Relaxed structures: Fd-3m LaRu2(100) on P63mc GaN(11-20)

1 cell of LaRu2(100) on 1 of GaN(11-20), with [01-1] along [0001]; the film is strained by +1.8% and −4.3% in the plane and +3.0% along its normal. The learned potential PET-MAD placed the film on the substrate, for up to three pairs of terminations. DFT then relaxed up to 6 Å on each side of the interface, with the rest of the substrate held and the rest of the film rigid, and the same atoms of each slab alone.

The strained slab of Fd-3m LaRu2(100) alone (7 La and 14 Ru atoms), relaxed in r2SCAN+rVV10:
21
Lattice="5.1828 0 0 0 5.512 0 0 0 25.92" pbc="T T F"
Ru 0.035 0.299 6.441
La 2.585 4.043 6.763
Ru 1.451 1.334 8.034
Ru 3.772 1.342 7.998
La 5.15 4.05 8.94
Ru 2.553 2.851 9.932
Ru 2.545 5.376 9.905
La 5.12 1.371 10.963
Ru 1.305 4.129 11.913
Ru 3.878 4.172 12.032
La 2.484 1.397 12.976
Ru 5.118 2.758 13.942
Ru 5.078 5.5 13.939
La 2.491 4.145 14.928
Ru 3.965 1.372 15.86
Ru 1.224 1.397 15.957
La 5.076 4.14 17.02
Ru 2.554 0.149 17.858
Ru 2.545 2.596 17.854
La 5.101 1.377 19.114
Ru 1.67 4.124 19.405

The interface (24 Ga, 7 La, 24 N and 14 Ru atoms), relaxed in r2SCAN+rVV10:
69
Lattice="5.1828 0 0 0 5.512 0 0 0 46.08" pbc="T T F"
N 3.25 0.934 7.057
N 0.658 4.575 7.058
Ga 5.057 0.725 7.285
Ga 2.465 4.783 7.284
N 0.642 1.835 8.644
Ga 2.592 1.857 8.606
N 3.233 3.675 8.644
Ga 5.181 3.653 8.605
N 3.223 0.927 10.234
N 0.632 4.583 10.233
Ga 5.177 0.911 10.261
Ga 2.586 4.6 10.261
N 0.639 1.837 11.828
Ga 2.591 1.837 11.828
Ga 0 3.675 11.828
N 3.23 3.675 11.828
Ga 0 0.919 13.419
N 3.23 0.919 13.419
N 0.639 4.593 13.419
Ga 2.591 4.593 13.419
N 0.639 1.837 15.011
Ga 2.591 1.837 15.011
Ga 0 3.675 15.011
N 3.23 3.675 15.011
Ga 0 0.919 16.602
N 3.23 0.919 16.602
N 0.639 4.593 16.602
Ga 2.591 4.593 16.602
N 0.639 1.837 18.193
Ga 2.591 1.837 18.193
Ga 0 3.675 18.193
N 3.23 3.675 18.193
N 3.23 0.914 19.776
Ga 5.179 0.916 19.778
N 0.64 4.592 19.786
Ga 2.591 4.593 19.775
N 3.228 3.664 21.349
N 0.639 1.827 21.375
Ga 2.591 1.833 21.365
Ga 5.174 3.658 21.356
N 3.243 0.882 22.924
Ga 5.18 0.887 22.956
N 0.647 4.582 22.97
Ga 2.595 4.571 22.955
Ga 5.087 3.593 24.439
N 0.673 1.846 24.502
N 3.228 3.636 24.476
Ga 2.7 1.754 24.562
Ru 0.833 1.328 26.425
La 2.54 4.046 26.816
Ru 3.285 1.165 26.93
Ru 5.047 5.185 28.125
Ru 5.026 2.743 28.165
La 2.307 1.214 29.389
Ru 1.124 3.948 30.189
Ru 3.567 3.944 30.219
La 4.922 1.185 31.226
Ru 2.336 2.578 32.26
Ru 2.376 5.32 32.256
La 4.966 3.966 33.242
Ru 3.595 1.194 34.143
Ru 0.962 1.21 34.224
La 2.352 3.957 35.191
Ru 4.94 2.51 36.276
Ru 4.925 5.381 36.286
La 2.359 1.192 37.11
Ru 1.073 3.935 38.031
Ru 3.534 3.941 38.05
La 4.954 1.174 39.09

The strained slab of Fd-3m LaRu2(100) alone (7 La and 14 Ru atoms), relaxed in r2SCAN+rVV10:
21
Lattice="5.1828 0 0 0 5.512 0 0 0 25.6" pbc="T T F"
La 2.357 3.918 6.524
Ru 1.124 1.166 6.607
Ru 3.617 1.162 6.61
Ru 4.948 2.737 8.098
Ru 4.954 5.102 8.099
La 2.363 1.163 9.2
Ru 1.152 3.925 10.078
Ru 3.537 3.916 10.093
La 4.963 1.168 11.121
Ru 2.357 2.544 12.142
Ru 2.397 5.286 12.139
La 4.987 3.932 13.124
Ru 3.616 1.16 14.025
Ru 0.983 1.176 14.107
La 2.373 3.923 15.074
Ru 4.961 2.477 16.159
Ru 4.946 5.347 16.169
La 2.38 1.158 16.993
Ru 1.094 3.902 17.914
Ru 3.555 3.907 17.933
La 4.975 1.14 18.973

The interface (24 Ga, 7 La, 24 N and 14 Ru atoms), relaxed in r2SCAN+rVV10:
69
Lattice="5.1828 0 0 0 5.512 0 0 0 44.8" pbc="T T F"
N 3.25 0.934 6.78
N 0.658 4.575 6.78
Ga 5.057 0.725 7.008
Ga 2.465 4.783 7.006
Ga 2.592 1.857 8.329
Ga 5.181 3.653 8.328
N 0.642 1.835 8.367
N 3.233 3.675 8.367
N 3.223 0.927 9.956
Ga 5.177 0.911 9.984
N 0.632 4.583 9.956
Ga 2.586 4.6 9.984
N 0.639 1.837 11.551
Ga 2.591 1.837 11.551
Ga 0 3.675 11.551
N 3.23 3.675 11.551
Ga 0 0.919 13.142
N 3.23 0.919 13.142
N 0.639 4.593 13.142
Ga 2.591 4.593 13.142
N 0.639 1.837 14.733
Ga 2.591 1.837 14.733
Ga 0 3.675 14.733
N 3.23 3.675 14.733
Ga 0 0.919 16.325
N 3.23 0.919 16.325
N 0.639 4.593 16.325
Ga 2.591 4.593 16.325
N 0.639 1.837 17.916
Ga 2.591 1.837 17.916
Ga 0 3.675 17.916
N 3.23 3.675 17.916
Ga 0 0.919 19.518
N 3.23 0.93 19.509
N 0.64 4.592 19.513
Ga 2.589 4.611 19.472
N 3.238 3.689 21.029
N 0.638 1.817 21.128
Ga 2.59 1.863 21.099
Ga 0 3.656 21.099
Ga 2.588 4.65 22.559
Ga 5.178 0.876 22.741
N 3.24 0.96 22.692
N 0.646 4.558 22.725
N 3.241 3.761 24.077
Ga 5.083 3.501 24.237
N 0.718 1.727 24.311
Ga 2.646 1.968 24.302
La 2.066 4.926 25.784
Ru 0.561 2.25 26.448
Ru 3.354 2.023 26.779
La 4.657 4.944 27.761
Ru 1.979 3.54 28.536
Ru 1.999 0.884 28.605
La 4.606 2.221 29.695
Ru 0.713 4.995 30.632
Ru 3.189 4.978 30.565
La 2.031 2.26 31.587
Ru 4.62 0.852 32.551
Ru 4.579 3.622 32.554
La 2 5.004 33.575
Ru 0.559 2.231 34.533
Ru 3.307 2.251 34.592
La 4.557 4.997 35.507
Ru 1.969 1.027 36.555
Ru 1.976 3.446 36.554
La 4.621 2.239 38.028
Ru 0.477 4.994 38.094
Ru 3.15 4.989 38.078

The strained slab of Fd-3m LaRu2(100) alone (7 La and 14 Ru atoms), relaxed in r2SCAN+rVV10:
21
Lattice="5.1828 0 0 0 5.512 0 0 0 25.6" pbc="T T F"
La 2.079 3.854 6.335
Ru 0.733 2.133 7.693
Ru 3.408 2.131 7.689
La 4.681 4.995 8.541
Ru 2.093 0.706 9.456
Ru 2.095 3.666 9.505
La 4.681 2.24 10.559
Ru 3.318 5.014 11.543
Ru 0.793 5.017 11.557
La 2.094 2.257 12.525
Ru 4.683 0.848 13.488
Ru 4.643 3.618 13.491
La 2.063 5.001 14.512
Ru 0.622 2.228 15.47
Ru 3.37 2.248 15.53
La 4.62 4.994 16.445
Ru 2.033 1.024 17.492
Ru 2.039 3.442 17.492
La 4.684 2.235 18.966
Ru 0.54 4.99 19.031
Ru 3.213 4.986 19.015
